Relaxed structures from a DFT study of these cases:
- interstitial Co in NiSi2 (Fm-3m)
- Co on Ni's site in NiSi2 (Fm-3m)
- Co on Si's site in NiSi2 (Fm-3m)

They can include metastable forms and reference structures, such as a clean host or a free molecule. Learned potentials proposed many of the starting structures, and made any amorphous part.

A periodic cell (CoNi64Si128), relaxed in r2SCAN:
193
Lattice="0 10.7726 10.7726 10.7726 0 10.7726 10.7726 10.7726 0" pbc="T T T"
Si 1.305 1.305 1.305
Si 4.081 4.081 1.305
Si 6.738 6.738 1.344
Si 9.421 9.421 1.344
Co 2.693 2.693 2.693
Ni 8.074 5.388 2.693
Ni 5.388 8.074 2.693
Ni 10.771 8.085 2.693
Ni 8.085 10.771 2.693
Si 6.731 4.044 4.044
Si 4.044 6.731 4.044
Si 6.738 6.738 4.042
Si 9.426 6.733 4.041
Si 6.733 9.426 4.041
Si 9.421 9.421 4.042
Si 12.115 9.428 4.044
Si 9.428 12.115 4.044
Si 4.081 1.305 4.081
Si 1.305 4.081 4.081
Si 4.081 4.081 4.081
Si 12.078 12.078 4.081
Ni 8.074 2.693 5.388
Ni 5.408 5.408 5.408
Ni 10.773 5.386 5.386
Ni 2.693 8.074 5.388
Ni 8.079 8.079 5.389
Ni 13.466 8.085 5.388
Ni 5.386 10.773 5.386
Ni 10.751 10.751 5.408
Ni 8.085 13.466 5.388
Ni 13.466 13.466 5.412
Si 6.738 1.344 6.738
Si 4.044 4.044 6.731
Si 6.738 4.042 6.738
Si 9.426 4.041 6.733
Si 1.344 6.738 6.738
Si 4.042 6.738 6.738
Si 6.742 6.742 6.742
Si 9.427 6.732 6.732
Si 12.118 6.733 6.733
Si 4.041 9.426 6.733
Si 6.732 9.427 6.732
Si 9.417 9.417 6.742
Si 12.117 9.421 6.738
Si 14.815 9.421 6.738
Si 6.733 12.118 6.733
Si 9.421 12.117 6.738
Si 12.115 12.115 6.731
Si 14.817 12.115 6.731
Si 9.421 14.815 6.738
Si 12.115 14.817 6.731
Ni 5.388 2.693 8.074
Ni 10.771 2.693 8.085
Ni 2.693 5.388 8.074
Ni 8.079 5.389 8.079
Ni 13.466 5.388 8.085
Ni 5.389 8.079 8.079
Ni 10.77 8.079 8.079
Ni 2.693 10.771 8.085
Ni 8.079 10.77 8.079
Ni 13.466 10.771 8.074
Ni 5.388 13.466 8.085
Ni 10.771 13.466 8.074
Si 9.421 1.344 9.421
Si 6.733 4.041 9.426
Si 9.421 4.042 9.421
Si 12.115 4.044 9.428
Si 4.041 6.733 9.426
Si 6.732 6.732 9.427
Si 9.417 6.742 9.417
Si 12.117 6.738 9.421
Si 14.815 6.738 9.421
Si 1.344 9.421 9.421
Si 4.042 9.421 9.421
Si 6.742 9.417 9.417
Si 9.427 9.427 9.427
Si 12.118 9.426 9.426
Si 14.813 9.426 9.426
Si 17.505 9.427 9.427
Si 4.044 12.115 9.428
Si 6.738 12.117 9.421
Si 9.426 12.118 9.426
Si 12.12 12.12 9.425
Si 14.812 12.12 9.425
Si 17.505 12.118 9.426
Si 6.738 14.815 9.421
Si 9.426 14.813 9.426
Si 12.12 14.812 9.425
Si 14.812 14.812 9.425
Si 9.427 17.505 9.427
Si 12.118 17.505 9.426
Ni 8.085 2.693 10.771
Ni 5.386 5.386 10.773
Ni 10.751 5.408 10.751
Ni 2.693 8.085 10.771
Ni 8.079 8.079 10.77
Ni 13.466 8.074 10.771
Ni 5.408 10.751 10.751
Ni 10.773 10.773 10.773
Ni 16.159 10.773 10.773
Ni 8.074 13.466 10.771
Ni 13.466 13.466 10.772
Ni 10.773 16.159 10.773
Si 9.428 4.044 12.115
Si 12.078 4.081 12.078
Si 6.733 6.733 12.118
Si 9.421 6.738 12.117
Si 12.115 6.731 12.115
Si 14.817 6.731 12.115
Si 4.044 9.428 12.115
Si 6.738 9.421 12.117
Si 9.426 9.426 12.118
Si 12.12 9.425 12.12
Si 14.812 9.425 12.12
Si 17.505 9.426 12.118
Si 4.081 12.078 12.078
Si 6.731 12.115 12.115
Si 9.425 12.12 12.12
Si 12.121 12.121 12.121
Si 14.811 12.121 12.121
Si 17.507 12.12 12.12
Si 20.201 12.115 12.115
Si 6.731 14.817 12.115
Si 9.425 14.812 12.12
Si 12.121 14.811 12.121
Si 14.811 14.811 12.121
Si 17.507 14.812 12.12
Si 9.426 17.505 12.118
Si 12.12 17.507 12.12
Si 14.812 17.507 12.12
Si 12.115 20.201 12.115
Ni 8.085 5.388 13.466
Ni 13.466 5.412 13.466
Ni 5.388 8.085 13.466
Ni 10.771 8.074 13.466
Ni 8.074 10.771 13.466
Ni 13.466 10.772 13.466
Ni 5.412 13.466 13.466
Ni 10.772 13.466 13.466
Ni 16.159 13.466 13.466
Ni 21.519 13.466 13.466
Ni 13.466 16.159 13.466
Ni 13.466 21.519 13.466
Si 9.421 6.738 14.815
Si 12.115 6.731 14.817
Si 6.738 9.421 14.815
Si 9.426 9.426 14.813
Si 12.12 9.425 14.812
Si 14.812 9.425 14.812
Si 6.731 12.115 14.817
Si 9.425 12.12 14.812
Si 12.121 12.121 14.811
Si 14.811 12.121 14.811
Si 17.507 12.12 14.812
Si 9.425 14.812 14.812
Si 12.121 14.811 14.811
Si 14.811 14.811 14.811
Si 17.507 14.812 14.812
Si 20.201 14.817 14.817
Si 12.12 17.507 14.812
Si 14.812 17.507 14.812
Si 17.505 17.505 14.813
Si 14.817 20.201 14.817
Ni 10.773 10.773 16.159
Ni 13.466 13.466 16.159
Ni 16.159 16.159 16.159
Ni 21.524 16.18 16.18
Ni 18.852 18.852 16.161
Ni 16.18 21.524 16.18
Si 9.427 9.427 17.505
Si 12.118 9.426 17.505
Si 9.426 12.118 17.505
Si 12.12 12.12 17.507
Si 14.812 12.12 17.507
Si 12.12 14.812 17.507
Si 14.812 14.812 17.507
Si 17.505 14.813 17.505
Si 14.813 17.505 17.505
Si 17.505 17.505 17.505
Si 20.19 17.514 17.514
Si 17.514 20.19 17.514
Ni 18.852 16.161 18.852
Ni 16.161 18.852 18.852
Ni 21.543 18.852 18.852
Ni 18.852 21.543 18.852
Si 12.115 12.115 20.201
Si 14.817 14.817 20.201
Si 17.514 17.514 20.19
Si 20.19 20.19 20.19
Ni 13.466 13.466 21.519
Ni 16.18 16.18 21.524
Ni 18.852 18.852 21.543
Ni 21.524 21.524 21.524

A periodic cell (CoNi63Si128), relaxed in r2SCAN:
192
Lattice="0 10.7726 10.7726 10.7726 0 10.7726 10.7726 10.7726 0" pbc="T T T"
Co 0 0 0
Ni 2.695 2.695 0
Ni 5.386 5.386 0
Ni 8.078 8.078 0
Si 1.332 1.332 1.332
Si 4.04 4.04 1.346
Si 6.733 6.733 1.346
Si 9.44 9.44 1.332
Ni 2.695 0 2.695
Ni 0 2.695 2.695
Ni 5.385 2.693 2.693
Ni 2.693 5.385 2.693
Ni 8.08 5.388 2.693
Ni 5.388 8.08 2.693
Ni 10.773 8.078 2.695
Ni 8.078 10.773 2.695
Si 4.04 1.346 4.04
Si 1.346 4.04 4.04
Si 4.039 4.039 4.039
Si 6.733 4.039 4.039
Si 4.039 6.733 4.039
Si 6.733 6.733 4.039
Si 9.427 6.733 4.04
Si 6.733 9.427 4.04
Si 9.426 9.426 4.031
Si 12.119 9.426 4.031
Si 9.426 12.119 4.031
Si 12.119 12.119 4.031
Ni 5.386 0 5.386
Ni 2.693 2.693 5.385
Ni 8.08 2.693 5.388
Ni 0 5.386 5.386
Ni 5.386 5.386 5.386
Ni 10.773 5.386 5.386
Ni 2.693 8.08 5.388
Ni 8.08 8.08 5.385
Ni 13.465 8.08 5.385
Ni 5.386 10.773 5.386
Ni 10.773 10.773 5.379
Ni 8.08 13.465 5.385
Si 6.733 1.346 6.733
Si 4.039 4.039 6.733
Si 6.733 4.039 6.733
Si 9.427 4.04 6.733
Si 1.346 6.733 6.733
Si 4.039 6.733 6.733
Si 6.733 6.733 6.733
Si 9.426 6.732 6.732
Si 12.119 6.732 6.732
Si 4.04 9.427 6.733
Si 6.732 9.426 6.732
Si 9.427 9.427 6.731
Si 12.118 9.427 6.731
Si 14.813 9.426 6.732
Si 6.732 12.119 6.732
Si 9.427 12.118 6.731
Si 12.118 12.118 6.731
Si 14.813 12.119 6.732
Si 9.426 14.813 6.732
Si 12.119 14.813 6.732
Ni 8.078 0 8.078
Ni 5.388 2.693 8.08
Ni 10.773 2.695 8.078
Ni 2.693 5.388 8.08
Ni 8.08 5.385 8.08
Ni 13.465 5.385 8.08
Ni 0 8.078 8.078
Ni 5.385 8.08 8.08
Ni 10.773 8.079 8.079
Ni 16.16 8.08 8.08
Ni 2.695 10.773 8.078
Ni 8.079 10.773 8.079
Ni 13.467 10.773 8.079
Ni 5.385 13.465 8.08
Ni 10.773 13.467 8.079
Ni 8.08 16.16 8.08
Si 9.44 1.332 9.44
Si 6.733 4.04 9.427
Si 9.426 4.031 9.426
Si 12.119 4.031 9.426
Si 4.04 6.733 9.427
Si 6.732 6.732 9.426
Si 9.427 6.731 9.427
Si 12.118 6.731 9.427
Si 14.813 6.732 9.426
Si 1.332 9.44 9.44
Si 4.031 9.426 9.426
Si 6.731 9.427 9.427
Si 9.426 9.426 9.426
Si 12.12 9.426 9.426
Si 14.815 9.427 9.427
Si 17.514 9.426 9.426
Si 4.031 12.119 9.426
Si 6.731 12.118 9.427
Si 9.426 12.12 9.426
Si 12.12 12.12 9.426
Si 14.815 12.118 9.427
Si 17.514 12.119 9.426
Si 6.732 14.813 9.426
Si 9.427 14.815 9.427
Si 12.118 14.815 9.427
Si 14.813 14.813 9.426
Si 9.426 17.514 9.426
Si 12.119 17.514 9.426
Ni 8.078 2.695 10.773
Ni 5.386 5.386 10.773
Ni 10.773 5.379 10.773
Ni 2.695 8.078 10.773
Ni 8.079 8.079 10.773
Ni 13.467 8.079 10.773
Ni 5.379 10.773 10.773
Ni 10.773 10.773 10.773
Ni 16.166 10.773 10.773
Ni 8.079 13.467 10.773
Ni 13.467 13.467 10.773
Ni 10.773 16.166 10.773
Si 9.426 4.031 12.119
Si 12.119 4.031 12.119
Si 6.732 6.732 12.119
Si 9.427 6.731 12.118
Si 12.118 6.731 12.118
Si 14.813 6.732 12.119
Si 4.031 9.426 12.119
Si 6.731 9.427 12.118
Si 9.426 9.426 12.12
Si 12.12 9.426 12.12
Si 14.815 9.427 12.118
Si 17.514 9.426 12.119
Si 4.031 12.119 12.119
Si 6.731 12.118 12.118
Si 9.426 12.12 12.12
Si 12.12 12.12 12.12
Si 14.815 12.118 12.118
Si 17.514 12.119 12.119
Si 20.213 12.105 12.105
Si 6.732 14.813 12.119
Si 9.427 14.815 12.118
Si 12.118 14.815 12.118
Si 14.813 14.813 12.119
Si 17.506 14.812 12.118
Si 9.426 17.514 12.119
Si 12.119 17.514 12.119
Si 14.812 17.506 12.118
Si 12.105 20.213 12.105
Ni 8.08 5.385 13.465
Ni 5.385 8.08 13.465
Ni 10.773 8.079 13.467
Ni 8.079 10.773 13.467
Ni 13.467 10.773 13.467
Ni 10.773 13.467 13.467
Ni 16.16 13.465 13.465
Ni 13.465 16.16 13.465
Si 9.426 6.732 14.813
Si 12.119 6.732 14.813
Si 6.732 9.426 14.813
Si 9.427 9.427 14.815
Si 12.118 9.427 14.815
Si 14.813 9.426 14.813
Si 6.732 12.119 14.813
Si 9.427 12.118 14.815
Si 12.118 12.118 14.815
Si 14.813 12.119 14.813
Si 17.506 12.118 14.812
Si 9.426 14.813 14.813
Si 12.119 14.813 14.813
Si 14.812 14.812 14.812
Si 17.506 14.812 14.812
Si 20.199 14.812 14.812
Si 12.118 17.506 14.812
Si 14.812 17.506 14.812
Si 17.506 17.506 14.812
Si 14.812 20.199 14.812
Ni 8.08 8.08 16.16
Ni 10.773 10.773 16.166
Ni 13.465 13.465 16.16
Ni 16.159 16.159 16.159
Si 9.426 9.426 17.514
Si 12.119 9.426 17.514
Si 9.426 12.119 17.514
Si 12.119 12.119 17.514
Si 14.812 12.118 17.506
Si 12.118 14.812 17.506
Si 14.812 14.812 17.506
Si 17.506 14.812 17.506
Si 14.812 17.506 17.506
Si 17.506 17.506 17.506
Si 20.199 17.506 17.506
Si 17.506 20.199 17.506
Si 12.105 12.105 20.213
Si 14.812 14.812 20.199
Si 17.506 17.506 20.199
Si 20.213 20.213 20.213

A periodic cell (CoNi64Si127), relaxed in r2SCAN:
192
Lattice="0 10.7726 10.7726 10.7726 0 10.7726 10.7726 10.7726 0" pbc="T T T"
Co 1.347 1.347 1.347
Si 4.048 4.048 1.335
Si 6.733 6.733 1.348
Si 9.417 9.417 1.335
Ni 5.365 2.687 2.687
Ni 2.687 5.365 2.687
Ni 8.078 5.388 2.693
Ni 5.388 8.078 2.693
Ni 10.778 8.101 2.687
Ni 8.101 10.778 2.687
Si 12.119 12.119 3.837
Si 4.048 1.335 4.048
Si 1.335 4.048 4.048
Si 4.032 4.032 4.032
Si 6.724 4.035 4.035
Si 4.035 6.724 4.035
Si 6.733 6.733 4.041
Si 9.431 6.741 4.035
Si 6.741 9.431 4.035
Si 9.434 9.434 4.032
Si 12.131 9.417 4.048
Si 9.417 12.131 4.048
Ni 2.687 2.687 5.365
Ni 8.078 2.693 5.388
Ni 5.385 5.385 5.385
Ni 10.773 5.388 5.388
Ni 2.693 8.078 5.388
Ni 8.081 8.081 5.385
Ni 5.388 10.773 5.388
Ni 10.778 10.778 5.365
Si 6.733 1.348 6.733
Si 4.035 4.035 6.724
Si 6.733 4.041 6.733
Si 9.431 4.035 6.741
Si 1.348 6.733 6.733
Si 4.041 6.733 6.733
Si 6.733 6.733 6.733
Si 9.425 6.733 6.733
Si 12.117 6.733 6.733
Si 4.035 9.431 6.741
Si 6.733 9.425 6.733
Si 9.431 9.431 6.724
Si 12.118 9.429 6.719
Si 14.814 9.424 6.732
Si 6.733 12.117 6.733
Si 9.429 12.118 6.719
Si 12.119 12.119 6.691
Si 14.81 12.12 6.719
Si 9.424 14.814 6.732
Si 12.12 14.81 6.719
Ni 5.388 2.693 8.078
Ni 10.778 2.687 8.101
Ni 2.693 5.388 8.078
Ni 8.081 5.385 8.081
Ni 5.385 8.081 8.081
Ni 10.773 8.078 8.078
Ni 2.687 10.778 8.101
Ni 8.078 10.773 8.078
Ni 13.466 10.773 8.07
Ni 10.773 13.466 8.07
Si 9.417 1.335 9.417
Si 6.741 4.035 9.431
Si 9.434 4.032 9.434
Si 12.131 4.048 9.417
Si 4.035 6.741 9.431
Si 6.733 6.733 9.425
Si 9.431 6.724 9.431
Si 12.118 6.719 9.429
Si 14.814 6.732 9.424
Si 1.335 9.417 9.417
Si 4.032 9.434 9.434
Si 6.724 9.431 9.431
Si 9.424 9.424 9.424
Si 12.121 9.424 9.424
Si 14.81 9.428 9.428
Si 17.506 9.424 9.424
Si 4.048 12.131 9.417
Si 6.719 12.118 9.429
Si 9.424 12.121 9.424
Si 12.119 12.119 9.413
Si 14.814 12.117 9.424
Si 17.52 12.12 9.429
Si 6.732 14.814 9.424
Si 9.428 14.81 9.428
Si 12.117 14.814 9.424
Si 14.814 14.814 9.424
Si 9.424 17.506 9.424
Si 12.12 17.52 9.429
Ni 8.101 2.687 10.778
Ni 5.388 5.388 10.773
Ni 10.778 5.365 10.778
Ni 2.687 8.101 10.778
Ni 8.078 8.078 10.773
Ni 13.466 8.07 10.773
Ni 5.365 10.778 10.778
Ni 10.772 10.772 10.772
Ni 16.168 10.773 10.773
Ni 8.07 13.466 10.773
Ni 13.466 13.466 10.772
Ni 10.773 16.168 10.773
Si 12.119 3.837 12.119
Si 9.417 4.048 12.131
Si 6.733 6.733 12.117
Si 9.429 6.719 12.118
Si 12.119 6.691 12.119
Si 14.81 6.719 12.12
Si 4.048 9.417 12.131
Si 6.719 9.429 12.118
Si 9.424 9.424 12.121
Si 12.119 9.413 12.119
Si 14.814 9.424 12.117
Si 17.52 9.429 12.12
Si 3.837 12.119 12.119
Si 6.691 12.119 12.119
Si 9.413 12.119 12.119
Si 12.119 12.119 12.119
Si 14.825 12.119 12.119
Si 17.548 12.119 12.119
Si 20.401 12.119 12.119
Si 6.719 14.81 12.12
Si 9.424 14.814 12.117
Si 12.119 14.825 12.119
Si 14.814 14.814 12.121
Si 17.52 14.81 12.118
Si 9.429 17.52 12.12
Si 12.119 17.548 12.119
Si 14.81 17.52 12.118
Si 12.119 20.401 12.119
Ni 10.773 8.07 13.466
Ni 8.07 10.773 13.466
Ni 13.466 10.772 13.466
Ni 10.772 13.466 13.466
Ni 16.168 13.466 13.466
Ni 13.466 16.168 13.466
Ni 18.834 16.177 13.471
Ni 16.177 18.834 13.471
Ni 21.438 13.573 13.573
Ni 13.573 21.438 13.573
Si 9.424 6.732 14.814
Si 12.12 6.719 14.81
Si 6.732 9.424 14.814
Si 9.428 9.428 14.81
Si 12.117 9.424 14.814
Si 14.814 9.424 14.814
Si 6.719 12.12 14.81
Si 9.424 12.117 14.814
Si 12.119 12.119 14.825
Si 14.814 12.121 14.814
Si 17.52 12.118 14.81
Si 9.424 14.814 14.814
Si 12.121 14.814 14.814
Si 14.81 14.81 14.81
Si 17.506 14.814 14.814
Si 12.118 17.52 14.81
Si 14.814 17.506 14.814
Si 17.506 17.506 14.816
Si 20.16 14.851 14.851
Si 14.851 20.16 14.851
Ni 10.773 10.773 16.168
Ni 13.466 13.466 16.168
Ni 18.834 13.471 16.177
Ni 16.16 16.16 16.16
Ni 21.541 16.177 16.177
Ni 13.471 18.834 16.177
Ni 18.851 18.851 16.16
Ni 16.177 21.541 16.177
Si 9.424 9.424 17.506
Si 12.12 9.429 17.52
Si 9.429 12.12 17.52
Si 12.119 12.119 17.548
Si 14.81 12.118 17.52
Si 12.118 14.81 17.52
Si 14.814 14.814 17.506
Si 17.506 14.816 17.506
Si 14.816 17.506 17.506
Si 17.506 17.506 17.506
Si 20.195 17.506 17.506
Si 17.506 20.195 17.506
Ni 16.177 13.471 18.834
Ni 13.471 16.177 18.834
Ni 21.541 18.834 18.834
Ni 18.834 21.541 18.834
Ni 18.851 16.16 18.851
Ni 16.16 18.851 18.851
Si 14.851 14.851 20.16
Si 17.506 17.506 20.195
Si 20.16 20.16 20.16
Si 12.119 12.119 20.401
Ni 13.573 13.573 21.438
Ni 21.438 21.438 21.438
Ni 16.177 16.177 21.541
Ni 18.834 18.834 21.541
